Relaxed structures from a DFT study of Hf at the coincidence interface of Cu(111) with bcc Ta(110)

They can include metastable forms and reference structures, such as a clean host or a free molecule. Learned potentials proposed many of the starting structures, and made any amorphous part.

A periodic cell (Cu97HfTa40), relaxed in r2SCAN with the first 24 atoms held:
138
Lattice="7.5846 4.379 0 -2.5282 8.7579 0 0.9129 1.7468 23.9855" pbc="T T T"
Ta 0.338 3.872 20.048
Ta 3.619 4.77 20.002
Ta 6.896 5.652 20.015
Ta 4.634 7.392 20.05
Ta -0.975 8.268 20.037
Ta 0.043 10.903 19.997
Ta 3.338 11.817 20.033
Ta 1.357 6.507 20.109
Ta 2.33 9.189 20.098
Ta 5.619 10.016 20.083
Cu 1.108 2.26 22.237
Cu 2.27 4.449 22.222
Cu 5.094 4.63 22.236
Cu 1.385 11.192 22.22
Cu 3.554 6.615 22.31
Cu 6.22 6.824 22.319
Cu 0.084 9.008 22.298
Cu 5.026 13.202 22.303
Cu 4.904 8.844 22.408
Cu 3.815 10.988 22.425
Cu 6.289 11.154 22.401
Cu 7.389 9.021 22.455
Cu 1.112 6.769 22.619
Cu 2.482 8.844 22.604
Cu 2.811 2.103 0.331
Cu 0.253 2.057 0.409
Cu 4.065 4.259 0.393
Cu 6.592 4.251 0.389
Cu -0.97 8.686 0.369
Cu 2.808 10.827 0.41
Cu 5.355 10.855 0.446
Cu 1.523 4.223 0.494
Cu 5.313 6.433 0.501
Cu 4.079 8.614 0.509
Cu 1.537 8.664 0.493
Cu -1.026 4.255 0.589
Cu 2.807 6.397 0.551
Cu 0.247 6.475 0.594
Cu 1.558 1.371 2.461
Cu 2.815 3.544 2.482
Cu 5.346 3.544 2.472
Cu 4.069 5.706 2.54
Cu 6.61 5.727 2.5
Cu 0.26 7.946 2.549
Cu 1.538 10.126 2.496
Cu 4.058 10.111 2.51
Cu 5.344 12.316 2.48
Cu 0.271 3.528 2.551
Cu -1.024 5.734 2.59
Cu 1.517 5.716 2.576
Cu 2.78 7.912 2.555
Cu 5.304 7.902 2.583
Cu 0.295 0.638 4.547
Cu 4.069 2.829 4.533
Cu 1.549 2.828 4.558
Cu 0.241 5.009 4.62
Cu 2.788 5.006 4.58
Cu 5.345 5.003 4.556
Cu -0.997 7.212 4.604
Cu 1.511 7.196 4.623
Cu 4.037 7.173 4.598
Cu 6.587 7.198 4.592
Cu 0.278 9.399 4.584
Cu 2.79 9.379 4.586
Cu 5.296 9.38 4.626
Cu 4.074 11.574 4.551
Cu 0.282 2.11 6.601
Cu 2.795 2.105 6.619
Cu 1.514 4.299 6.625
Cu 4.055 4.296 6.584
Cu 6.616 4.271 6.592
Cu 5.324 6.465 6.618
Cu 2.784 10.844 6.604
Cu 0.256 6.478 6.705
Cu 2.764 6.463 6.668
Cu 4.037 8.613 6.68
Cu -0.982 8.672 6.665
Cu 1.536 8.651 6.69
Cu 6.562 8.674 6.687
Cu 5.333 10.854 6.67
Cu 2.779 3.621 8.635
Cu 5.294 3.608 8.586
Cu 6.621 5.731 8.602
Cu 1.488 1.414 8.703
Cu 0.289 3.556 8.682
Cu 4.049 5.812 8.657
Cu 1.42 10.103 8.696
Cu 5.343 12.355 8.748
Cu -0.924 5.748 8.826
Cu 1.537 5.715 8.776
Cu 0.245 7.934 8.792
Cu 5.389 7.878 8.757
Cu 2.712 7.854 8.865
Hf 4.028 10.093 8.924
Cu 5.344 5.035 10.542
Cu 4.009 2.898 10.587
Cu 6.709 7.119 10.731
Cu 1.599 2.887 10.781
Cu 2.949 5.154 10.849
Cu 0.124 9.495 10.805
Cu 5.218 13.723 10.837
Cu 0.349 4.916 10.87
Cu -1.058 7.305 10.901
Cu 4.241 7.363 10.934
Cu 1.416 7.115 10.966
Cu 2.543 9.303 11.068
Cu 5.51 9.501 11.078
Cu 3.826 11.58 11.086
Ta 0.965 1.691 13.121
Ta 1.972 4.309 13.131
Ta 5.267 5.188 13.068
Ta 1.735 11.278 13.105
Ta -0.283 6.049 13.192
Ta 2.959 6.937 13.18
Ta 6.249 7.83 13.166
Ta 0.705 8.653 13.193
Ta 4.008 9.557 13.225
Ta 5.08 12.191 13.222
Ta 0.338 3.88 15.44
Ta 3.625 4.744 15.401
Ta 6.899 5.638 15.401
Ta 0.08 10.882 15.41
Ta 3.363 11.763 15.439
Ta 1.351 6.501 15.479
Ta 4.618 7.371 15.46
Ta -0.931 8.257 15.471
Ta 2.355 9.131 15.488
Ta 5.642 9.999 15.49
Ta 0.958 1.703 17.725
Ta 1.975 4.333 17.735
Ta 5.248 5.203 17.718
Ta 1.707 11.332 17.732
Ta -0.303 6.067 17.808
Ta 2.975 6.962 17.784
Ta 6.262 7.826 17.762
Ta 0.704 8.701 17.785
Ta 3.987 9.59 17.803
Ta 5.003 12.212 17.758

A periodic cell (Cu97HfTa40), relaxed in r2SCAN with the first 24 atoms held:
138
Lattice="7.5846 4.379 0 -2.5282 8.7579 0 0.9129 1.7468 23.9855" pbc="T T T"
Ta 0.338 3.872 20.048
Ta 3.619 4.77 20.002
Ta 6.896 5.652 20.015
Ta 4.634 7.392 20.05
Ta -0.975 8.268 20.037
Ta 0.043 10.903 19.997
Ta 3.338 11.817 20.033
Ta 1.357 6.507 20.109
Ta 2.33 9.189 20.098
Ta 5.619 10.016 20.083
Cu 1.108 2.26 22.237
Cu 2.27 4.449 22.222
Cu 5.094 4.63 22.236
Cu 1.385 11.192 22.22
Cu 3.554 6.615 22.31
Cu 6.22 6.824 22.319
Cu 0.084 9.008 22.298
Cu 5.026 13.202 22.303
Cu 4.904 8.844 22.408
Cu 3.815 10.988 22.425
Cu 6.289 11.154 22.401
Cu 7.389 9.021 22.455
Cu 1.112 6.769 22.619
Cu 2.482 8.844 22.604
Cu 2.823 2.081 0.328
Cu 0.262 2.036 0.405
Cu 4.079 4.241 0.397
Cu 6.604 4.23 0.388
Cu -0.955 8.665 0.37
Cu 2.823 10.807 0.412
Cu 5.367 10.834 0.449
Cu 1.536 4.201 0.493
Cu 2.82 6.372 0.547
Cu 5.327 6.412 0.504
Cu 1.548 8.643 0.501
Cu 4.093 8.594 0.505
Cu -1.015 4.233 0.589
Cu 0.264 6.456 0.592
Cu 1.578 1.335 2.45
Cu 0.293 3.489 2.547
Cu 2.843 3.497 2.479
Cu 5.37 3.509 2.474
Cu 4.091 5.674 2.548
Cu 6.632 5.688 2.504
Cu 1.565 10.088 2.496
Cu 4.085 10.074 2.513
Cu 5.368 12.279 2.482
Cu -0.992 5.697 2.586
Cu 1.544 5.675 2.576
Cu 0.282 7.902 2.558
Cu 2.806 7.871 2.55
Cu 5.327 7.865 2.586
Cu 0.325 0.586 4.545
Cu 4.115 2.763 4.546
Cu 1.581 2.77 4.552
Cu 2.829 4.935 4.572
Cu 0.284 4.951 4.624
Cu 5.375 4.958 4.562
Cu -0.969 7.147 4.62
Cu 1.55 7.133 4.617
Cu 4.073 7.133 4.618
Cu 6.617 7.146 4.596
Cu 0.3 9.347 4.561
Cu 2.828 9.322 4.582
Cu 5.347 9.334 4.618
Cu 4.11 11.522 4.556
Cu 0.321 2.038 6.599
Cu 2.843 2.031 6.604
Cu 1.563 4.213 6.632
Cu 4.118 4.203 6.592
Cu 6.65 4.215 6.591
Cu 5.361 6.419 6.647
Cu 1.552 8.584 6.646
Cu 2.856 10.752 6.615
Cu 0.307 6.4 6.712
Cu 2.823 6.361 6.663
Cu -0.961 8.596 6.653
Cu 4.111 8.589 6.684
Cu 6.626 8.6 6.689
Cu 5.367 10.778 6.69
Cu 2.836 3.538 8.632
Cu 6.68 5.649 8.62
Cu 2.874 12.185 8.597
Cu 0.34 3.447 8.705
Cu 4.181 5.607 8.68
Cu -0.961 10.083 8.673
Cu 1.543 10.081 8.662
Cu 5.331 12.245 8.736
Cu 1.511 5.589 8.817
Cu -0.956 5.663 8.805
Cu 0.215 7.846 8.767
Cu 5.466 7.849 8.807
Cu 4.14 10.066 8.802
Hf 2.835 7.813 8.939
Cu 5.478 4.859 10.604
Cu 1.556 11.573 10.579
Cu 0.234 9.397 10.725
Cu 1.693 2.828 10.785
Cu 6.793 6.986 10.778
Cu 5.371 13.643 10.795
Cu 0.292 4.807 10.912
Cu 3.023 5.083 10.863
Cu -1.044 7.181 10.879
Cu 5.401 9.377 10.938
Cu 3.953 11.403 10.909
Cu 1.383 6.993 11.06
Cu 4.381 7.181 11.077
Cu 2.621 9.266 11.117
Ta 0.95 1.73 13.109
Ta 1.911 4.36 13.139
Ta 5.215 5.246 13.106
Ta 1.714 11.336 13.096
Ta -0.35 6.09 13.204
Ta 2.943 6.969 13.216
Ta 6.251 7.864 13.168
Ta 0.696 8.697 13.165
Ta 4.02 9.602 13.236
Ta 5 12.242 13.158
Ta 0.316 3.908 15.445
Ta 3.594 4.771 15.413
Ta 6.889 5.665 15.409
Ta 0.063 10.903 15.399
Ta 3.343 11.796 15.424
Ta 1.321 6.53 15.491
Ta 4.608 7.398 15.474
Ta -0.955 8.285 15.45
Ta 2.337 9.164 15.481
Ta 5.618 10.038 15.492
Ta 0.955 1.714 17.722
Ta 1.963 4.343 17.737
Ta 5.242 5.215 17.723
Ta 1.699 11.344 17.723
Ta -0.314 6.081 17.806
Ta 2.966 6.974 17.792
Ta 6.255 7.836 17.77
Ta 0.695 8.714 17.778
Ta 3.977 9.602 17.799
Ta 4.993 12.227 17.754

A periodic cell (Cu97HfTa40), relaxed in r2SCAN with the first 24 atoms held:
138
Lattice="7.5846 4.379 0 -2.5282 8.7579 0 0.9129 1.7468 23.9855" pbc="T T T"
Ta 0.338 3.872 20.048
Ta 3.619 4.77 20.002
Ta 6.896 5.652 20.015
Ta 4.634 7.392 20.05
Ta -0.975 8.268 20.037
Ta 0.043 10.903 19.997
Ta 3.338 11.817 20.033
Ta 1.357 6.507 20.109
Ta 2.33 9.189 20.098
Ta 5.619 10.016 20.083
Cu 1.108 2.26 22.237
Cu 2.27 4.449 22.222
Cu 5.094 4.63 22.236
Cu 1.385 11.192 22.22
Cu 3.554 6.615 22.31
Cu 6.22 6.824 22.319
Cu 0.084 9.008 22.298
Cu 5.026 13.202 22.303
Cu 4.904 8.844 22.408
Cu 3.815 10.988 22.425
Cu 6.289 11.154 22.401
Cu 7.389 9.021 22.455
Cu 1.112 6.769 22.619
Cu 2.482 8.844 22.604
Cu 2.823 2.091 0.332
Cu 0.263 2.047 0.404
Cu 4.079 4.249 0.394
Cu 6.603 4.241 0.39
Cu -0.957 8.674 0.37
Cu 2.822 10.817 0.411
Cu 5.367 10.845 0.447
Cu 1.537 4.21 0.493
Cu 2.822 6.383 0.542
Cu 5.327 6.421 0.502
Cu 4.091 8.605 0.505
Cu 1.546 8.652 0.495
Cu -1.014 4.245 0.586
Cu 0.261 6.464 0.595
Cu 1.576 1.35 2.452
Cu 0.294 3.508 2.543
Cu 2.843 3.519 2.485
Cu 5.368 3.524 2.474
Cu 4.092 5.69 2.542
Cu 6.634 5.706 2.501
Cu 2.803 7.888 2.546
Cu 1.56 10.102 2.492
Cu 4.082 10.092 2.512
Cu 5.365 12.294 2.484
Cu -1 5.714 2.591
Cu 1.548 5.694 2.566
Cu 0.278 7.92 2.558
Cu 5.327 7.884 2.576
Cu 0.325 0.609 4.549
Cu 4.111 2.787 4.54
Cu 1.584 2.799 4.551
Cu 0.293 4.984 4.603
Cu 2.831 4.975 4.578
Cu 5.379 4.979 4.553
Cu -0.978 7.171 4.63
Cu 1.543 7.16 4.612
Cu 4.072 7.159 4.601
Cu 6.622 7.173 4.58
Cu 2.82 9.347 4.576
Cu 0.293 9.373 4.569
Cu 5.331 9.355 4.624
Cu 4.104 11.545 4.56
Cu 0.322 2.08 6.596
Cu 2.839 2.066 6.616
Cu 4.115 4.239 6.577
Cu 6.655 4.244 6.594
Cu 1.572 4.268 6.63
Cu 5.37 6.445 6.606
Cu 1.539 8.622 6.629
Cu 6.642 8.652 6.637
Cu 2.846 10.781 6.615
Cu 0.296 6.439 6.715
Cu 2.816 6.429 6.653
Cu -0.964 8.625 6.674
Cu 4.08 8.615 6.68
Cu 5.345 10.796 6.716
Cu 2.839 3.557 8.629
Cu 4.124 5.707 8.629
Cu 6.66 5.719 8.613
Cu 2.871 12.226 8.573
Cu 1.546 1.355 8.677
Cu 0.348 3.545 8.685
Cu 2.772 7.89 8.7
Cu 5.452 7.923 8.659
Cu 1.557 10.061 8.665
Cu -0.932 5.724 8.812
Cu 1.603 5.714 8.804
Cu 0.292 7.901 8.777
Cu 5.335 12.245 8.753
Cu 4.083 9.999 8.855
Cu 5.461 4.873 10.557
Cu 1.57 11.602 10.56
Cu 0.178 9.484 10.748
Cu 1.68 2.848 10.782
Cu 6.817 7.08 10.756
Cu 5.312 13.686 10.791
Cu 0.376 4.889 10.874
Cu 2.986 4.987 10.871
Cu -0.972 7.309 10.894
Hf 4.204 7.294 10.858
Cu 3.982 11.428 10.892
Cu 1.462 7.078 10.98
Cu 2.554 9.355 10.965
Cu 5.549 9.517 10.999
Ta 0.945 1.701 13.111
Ta 1.912 4.322 13.137
Ta 5.241 5.22 13.079
Ta 0.713 8.691 13.145
Ta 1.675 11.314 13.087
Ta -0.323 6.097 13.187
Ta 6.218 7.872 13.192
Ta 3.98 9.595 13.188
Ta 5.035 12.221 13.152
Ta 2.954 6.95 13.315
Ta 0.307 3.896 15.442
Ta 3.606 4.747 15.421
Ta 6.886 5.647 15.41
Ta -0.945 8.275 15.448
Ta 0.052 10.892 15.401
Ta 3.347 11.782 15.412
Ta 1.329 6.522 15.492
Ta 4.616 7.4 15.507
Ta 2.336 9.168 15.485
Ta 5.617 10.034 15.482
Ta 0.952 1.706 17.723
Ta 1.961 4.337 17.742
Ta 5.242 5.209 17.729
Ta 1.698 11.339 17.718
Ta 4.996 12.221 17.746
Ta -0.314 6.079 17.805
Ta 2.968 6.971 17.798
Ta 6.254 7.834 17.77
Ta 0.694 8.709 17.783
Ta 3.976 9.603 17.805

A periodic cell (Cu97HfTa40), relaxed in r2SCAN with the first 24 atoms held:
138
Lattice="7.5846 4.379 0 -2.5282 8.7579 0 0.9129 1.7468 23.9855" pbc="T T T"
Ta 0.338 3.872 20.048
Ta 3.619 4.77 20.002
Ta 6.896 5.652 20.015
Ta 4.634 7.392 20.05
Ta -0.975 8.268 20.037
Ta 0.043 10.903 19.997
Ta 3.338 11.817 20.033
Ta 1.357 6.507 20.109
Ta 2.33 9.189 20.098
Ta 5.619 10.016 20.083
Cu 1.108 2.26 22.237
Cu 2.27 4.449 22.222
Cu 5.094 4.63 22.236
Cu 1.385 11.192 22.22
Cu 3.554 6.615 22.31
Cu 6.22 6.824 22.319
Cu 0.084 9.008 22.298
Cu 5.026 13.202 22.303
Cu 4.904 8.844 22.408
Cu 3.815 10.988 22.425
Cu 6.289 11.154 22.401
Cu 7.389 9.021 22.455
Cu 1.112 6.769 22.619
Cu 2.482 8.844 22.604
Cu 2.815 2.097 0.325
Cu 0.258 2.051 0.409
Cu 6.598 4.245 0.388
Cu 4.072 4.255 0.397
Cu -0.963 8.681 0.367
Cu 2.814 10.822 0.407
Cu 5.361 10.85 0.447
Cu 1.53 4.216 0.495
Cu 2.815 6.388 0.546
Cu 5.32 6.427 0.501
Cu 4.085 8.608 0.506
Cu 1.542 8.658 0.494
Cu -1.024 4.25 0.585
Cu 0.253 6.469 0.592
Cu 1.568 1.359 2.456
Cu 0.277 3.518 2.543
Cu 2.83 3.526 2.481
Cu 5.358 3.534 2.471
Cu 4.08 5.7 2.545
Cu 6.62 5.716 2.502
Cu 0.27 7.933 2.547
Cu 2.792 7.896 2.547
Cu 1.549 10.116 2.489
Cu 4.071 10.101 2.504
Cu 5.356 12.307 2.479
Cu -1.011 5.723 2.59
Cu 1.53 5.702 2.572
Cu 5.316 7.891 2.583
Cu 0.311 0.624 4.547
Cu 1.557 2.813 4.544
Cu 4.095 2.808 4.538
Cu 4.095 11.563 4.545
Cu 0.259 4.992 4.62
Cu 2.811 4.977 4.57
Cu 5.36 4.995 4.559
Cu -0.983 7.193 4.61
Cu 1.527 7.171 4.611
Cu 4.054 7.169 4.608
Cu 6.601 7.184 4.595
Cu 0.288 9.382 4.573
Cu 2.806 9.362 4.568
Cu 5.314 9.368 4.622
Cu 0.299 2.092 6.603
Cu 2.808 2.094 6.585
Cu 1.53 4.278 6.623
Cu 4.091 4.266 6.596
Cu 6.637 4.263 6.589
Cu 2.792 6.416 6.637
Cu 5.337 6.466 6.635
Cu 1.543 8.626 6.642
Cu 2.83 10.816 6.585
Cu 0.271 6.457 6.719
Cu -0.967 8.649 6.674
Cu 4.064 8.625 6.672
Cu 6.58 8.656 6.688
Cu 5.353 10.838 6.663
Cu 2.791 3.583 8.615
Cu 6.63 5.725 8.603
Cu 1.517 10.111 8.608
Cu 2.837 12.253 8.585
Cu 1.527 1.372 8.69
Cu 0.285 3.551 8.677
Cu 4.089 5.737 8.671
Cu 2.818 7.826 8.689
Cu 4.098 10.092 8.704
Cu 5.335 12.282 8.737
Cu 1.54 5.71 8.793
Cu -0.967 5.751 8.813
Cu 0.316 7.936 8.817
Cu 5.346 7.94 8.795
Cu 4.011 2.908 10.572
Cu 5.394 4.925 10.553
Cu 6.745 7.055 10.716
Cu 1.618 2.899 10.761
Cu 0.11 9.51 10.815
Cu 5.266 13.71 10.799
Cu 0.283 4.856 10.878
Cu 2.956 5.117 10.855
Cu -1.016 7.284 10.889
Hf 2.698 9.253 10.862
Cu 3.974 11.54 10.869
Cu 1.399 6.997 11
Cu 4.35 7.166 10.977
Cu 5.44 9.472 10.979
Ta 0.953 1.711 13.11
Ta 1.924 4.321 13.132
Ta 5.285 5.218 13.076
Ta 6.246 7.848 13.127
Ta 1.73 11.309 13.092
Ta 5.038 12.218 13.15
Ta -0.311 6.064 13.186
Ta 2.969 6.933 13.202
Ta 0.734 8.657 13.208
Ta 3.998 9.574 13.314
Ta 0.317 3.887 15.436
Ta 3.612 4.752 15.396
Ta 6.903 5.649 15.403
Ta 0.071 10.893 15.409
Ta 3.355 11.789 15.436
Ta 1.334 6.506 15.488
Ta 4.624 7.369 15.476
Ta -0.939 8.267 15.451
Ta 2.343 9.138 15.52
Ta 5.623 10.018 15.489
Ta 0.956 1.705 17.723
Ta 1.965 4.335 17.729
Ta 5.247 5.209 17.713
Ta 1.701 11.341 17.735
Ta -0.311 6.07 17.805
Ta 2.971 6.964 17.797
Ta 6.261 7.83 17.769
Ta 0.699 8.706 17.785
Ta 3.979 9.596 17.809
Ta 5.002 12.218 17.759

A periodic cell (Cu97HfTa40), relaxed in r2SCAN with the first 24 atoms held:
138
Lattice="7.5846 4.379 0 -2.5282 8.7579 0 0.9129 1.7468 23.9855" pbc="T T T"
Ta 0.338 3.872 20.048
Ta 3.619 4.77 20.002
Ta 6.896 5.652 20.015
Ta 4.634 7.392 20.05
Ta -0.975 8.268 20.037
Ta 0.043 10.903 19.997
Ta 3.338 11.817 20.033
Ta 1.357 6.507 20.109
Ta 2.33 9.189 20.098
Ta 5.619 10.016 20.083
Cu 1.108 2.26 22.237
Cu 2.27 4.449 22.222
Cu 5.094 4.63 22.236
Cu 1.385 11.192 22.22
Cu 3.554 6.615 22.31
Cu 6.22 6.824 22.319
Cu 0.084 9.008 22.298
Cu 5.026 13.202 22.303
Cu 4.904 8.844 22.408
Cu 3.815 10.988 22.425
Cu 6.289 11.154 22.401
Cu 7.389 9.021 22.455
Cu 1.112 6.769 22.619
Cu 2.482 8.844 22.604
Cu 2.808 2.114 0.331
Cu 0.252 2.07 0.412
Cu 4.065 4.271 0.396
Cu 6.59 4.263 0.39
Cu -0.97 8.698 0.366
Cu 2.806 10.838 0.406
Cu 5.353 10.868 0.444
Cu 1.524 4.237 0.495
Cu 5.314 6.443 0.498
Cu 4.081 8.627 0.503
Cu 1.534 8.676 0.495
Cu -1.027 4.266 0.585
Cu 2.809 6.409 0.551
Cu 0.247 6.489 0.588
Cu 1.554 1.389 2.464
Cu 0.273 3.549 2.547
Cu 2.814 3.563 2.486
Cu 5.34 3.563 2.471
Cu 4.068 5.733 2.545
Cu 6.607 5.746 2.502
Cu 2.783 7.937 2.544
Cu 1.532 10.148 2.497
Cu 4.054 10.133 2.505
Cu 5.339 12.337 2.479
Cu 1.519 5.74 2.571
Cu -1.024 5.757 2.576
Cu 5.305 7.922 2.575
Cu 0.253 7.966 2.551
Cu 4.06 2.859 4.545
Cu 4.064 11.605 4.548
Cu 0.287 0.665 4.555
Cu 1.549 2.855 4.562
Cu 0.246 5.043 4.6
Cu 2.792 5.041 4.58
Cu 5.34 5.031 4.553
Cu -1.013 7.237 4.605
Cu 1.518 7.237 4.601
Cu 4.039 7.221 4.601
Cu 6.59 7.225 4.58
Cu 0.266 9.427 4.595
Cu 2.781 9.414 4.583
Cu 5.294 9.412 4.604
Cu 0.284 2.145 6.604
Cu 2.792 2.138 6.644
Cu 1.514 4.348 6.615
Cu 4.053 4.333 6.601
Cu 6.603 4.305 6.604
Cu 0.27 6.539 6.647
Cu 5.321 6.504 6.596
Cu 6.57 8.709 6.636
Cu 2.771 10.89 6.593
Cu 2.771 6.528 6.66
Cu -1.008 8.696 6.688
Cu 1.524 8.704 6.699
Cu 4.03 8.687 6.668
Cu 5.304 10.888 6.659
Cu 5.304 3.587 8.613
Cu 2.747 3.658 8.634
Cu 4.042 5.833 8.641
Cu 6.617 5.779 8.584
Cu 1.492 1.424 8.711
Cu 0.261 3.638 8.671
Cu -0.941 5.831 8.673
Cu 1.539 5.828 8.74
Cu 5.332 7.968 8.678
Cu 1.505 10.177 8.729
Cu 3.98 10.173 8.677
Cu 0.269 8.012 8.793
Cu 5.286 12.297 8.803
Cu 2.808 7.994 8.853
Cu 5.336 5.1 10.523
Cu 3.932 3.019 10.627
Cu 6.684 7.151 10.69
Cu 1.517 2.933 10.766
Cu 0.385 5.035 10.834
Cu 2.906 5.169 10.832
Cu 0.173 9.635 10.825
Cu 5.228 13.748 10.815
Cu 1.508 7.211 10.919
Cu 4.195 7.267 10.928
Hf 5.355 9.594 10.856
Cu -0.904 7.447 10.953
Cu 2.592 9.404 11.009
Cu 3.755 11.656 10.951
Ta 0.99 1.647 13.114
Ta 1.962 4.272 13.125
Ta 5.242 5.145 13.06
Ta 1.731 11.264 13.104
Ta -0.306 6.039 13.221
Ta 2.96 6.9 13.175
Ta 6.254 7.804 13.16
Ta 0.715 8.648 13.177
Ta 5.051 12.155 13.161
Ta 3.997 9.534 13.314
Ta 0.331 3.86 15.442
Ta 3.614 4.722 15.398
Ta 6.899 5.619 15.389
Ta 0.077 10.863 15.413
Ta 3.361 11.761 15.442
Ta 1.343 6.483 15.477
Ta 4.622 7.341 15.468
Ta -0.935 8.245 15.463
Ta 2.356 9.115 15.489
Ta 5.643 9.992 15.525
Ta 0.957 1.693 17.717
Ta 1.97 4.322 17.736
Ta 5.248 5.193 17.71
Ta 1.704 11.325 17.738
Ta -0.304 6.063 17.809
Ta 2.973 6.951 17.786
Ta 6.261 7.817 17.769
Ta 0.704 8.696 17.785
Ta 3.985 9.583 17.81
Ta 5.001 12.207 17.763

A periodic cell (Cu97HfTa40), relaxed in r2SCAN with the first 24 atoms held:
138
Lattice="7.5846 4.379 0 -2.5282 8.7579 0 0.9129 1.7468 23.9855" pbc="T T T"
Ta 0.338 3.872 20.048
Ta 3.619 4.77 20.002
Ta 6.896 5.652 20.015
Ta 4.634 7.392 20.05
Ta -0.975 8.268 20.037
Ta 0.043 10.903 19.997
Ta 3.338 11.817 20.033
Ta 1.357 6.507 20.109
Ta 2.33 9.189 20.098
Ta 5.619 10.016 20.083
Cu 1.108 2.26 22.237
Cu 2.27 4.449 22.222
Cu 5.094 4.63 22.236
Cu 1.385 11.192 22.22
Cu 3.554 6.615 22.31
Cu 6.22 6.824 22.319
Cu 0.084 9.008 22.298
Cu 5.026 13.202 22.303
Cu 4.904 8.844 22.408
Cu 3.815 10.988 22.425
Cu 6.289 11.154 22.401
Cu 7.389 9.021 22.455
Cu 1.112 6.769 22.619
Cu 2.482 8.844 22.604
Cu 2.831 2.08 0.331
Cu 0.271 2.031 0.406
Cu 4.086 4.237 0.396
Cu 6.611 4.227 0.388
Cu -0.948 8.661 0.363
Cu 2.831 10.804 0.41
Cu 5.377 10.831 0.445
Cu 1.543 4.195 0.489
Cu 2.827 6.368 0.544
Cu 5.331 6.409 0.5
Cu 1.557 8.64 0.497
Cu 4.101 8.59 0.504
Cu -1.007 4.228 0.587
Cu 0.271 6.45 0.592
Cu 1.595 1.321 2.446
Cu 0.305 3.478 2.544
Cu 2.856 3.494 2.484
Cu 5.383 3.502 2.474
Cu 4.104 5.666 2.549
Cu 6.641 5.683 2.496
Cu 0.296 7.896 2.55
Cu 2.822 7.863 2.544
Cu 1.58 10.083 2.491
Cu 4.101 10.068 2.508
Cu 5.383 12.272 2.474
Cu -0.98 5.687 2.583
Cu 1.557 5.661 2.568
Cu 5.341 7.856 2.586
Cu 0.341 0.58 4.528
Cu 1.605 2.747 4.539
Cu 4.134 2.762 4.544
Cu 4.132 11.515 4.547
Cu 0.301 4.93 4.613
Cu 2.847 4.934 4.583
Cu 5.393 4.949 4.565
Cu -0.953 7.136 4.606
Cu 1.571 7.117 4.597
Cu 4.094 7.123 4.617
Cu 6.635 7.132 4.599
Cu 0.332 9.332 4.562
Cu 2.853 9.315 4.568
Cu 5.365 9.321 4.623
Cu 0.345 2.026 6.6
Cu 2.881 2.012 6.607
Cu 1.591 4.175 6.606
Cu 4.135 4.215 6.607
Cu 6.68 4.207 6.582
Cu -0.938 8.595 6.615
Cu 1.604 8.557 6.617
Cu 2.884 10.751 6.594
Cu 0.318 6.375 6.662
Cu 2.854 6.374 6.663
Cu 5.379 6.404 6.659
Cu 4.135 8.579 6.674
Cu 6.642 8.581 6.704
Cu 5.389 10.763 6.694
Cu 2.881 3.483 8.638
Cu 6.692 5.654 8.613
Cu 1.622 9.974 8.625
Cu 2.903 12.196 8.566
Cu 0.351 3.448 8.728
Cu 1.617 5.572 8.674
Cu 2.907 7.83 8.714
Cu 0.309 7.85 8.661
Cu -0.929 10.057 8.659
Cu 5.38 12.211 8.72
Cu -0.886 5.662 8.82
Cu 4.142 5.679 8.754
Cu 5.427 7.854 8.807
Cu 4.135 10 8.778
Cu 1.652 11.457 10.518
Cu 5.55 4.797 10.59
Cu 0.282 9.407 10.711
Cu 1.738 2.815 10.793
Cu 6.763 6.931 10.791
Cu 5.439 13.659 10.766
Cu 0.281 4.714 10.939
Hf 1.565 6.97 10.865
Cu -1.032 7.187 10.867
Cu 2.781 9.275 10.903
Cu 5.445 9.363 10.93
Cu 4.045 11.413 10.857
Cu 3.176 4.886 10.97
Cu 4.332 7.169 11.007
Ta 0.915 1.761 13.105
Ta 5.223 5.259 13.085
Ta 1.7 11.374 13.054
Ta 4.989 12.272 13.142
Ta 1.896 4.377 13.17
Ta -0.339 6.112 13.22
Ta 6.235 7.885 13.165
Ta 0.703 8.722 13.178
Ta 3.986 9.629 13.18
Ta 2.958 6.985 13.315
Ta 3.598 4.773 15.432
Ta 6.876 5.675 15.408
Ta 0.056 10.915 15.386
Ta 3.338 11.812 15.408
Ta 0.3 3.914 15.459
Ta 1.309 6.543 15.527
Ta 4.597 7.422 15.479
Ta -0.963 8.299 15.452
Ta 2.334 9.193 15.481
Ta 5.605 10.055 15.477
Ta 0.949 1.715 17.716
Ta 1.96 4.346 17.75
Ta 5.241 5.221 17.733
Ta 1.696 11.352 17.714
Ta -0.321 6.088 17.811
Ta 2.961 6.981 17.804
Ta 6.248 7.84 17.77
Ta 0.692 8.723 17.782
Ta 3.974 9.613 17.798
Ta 4.988 12.232 17.752
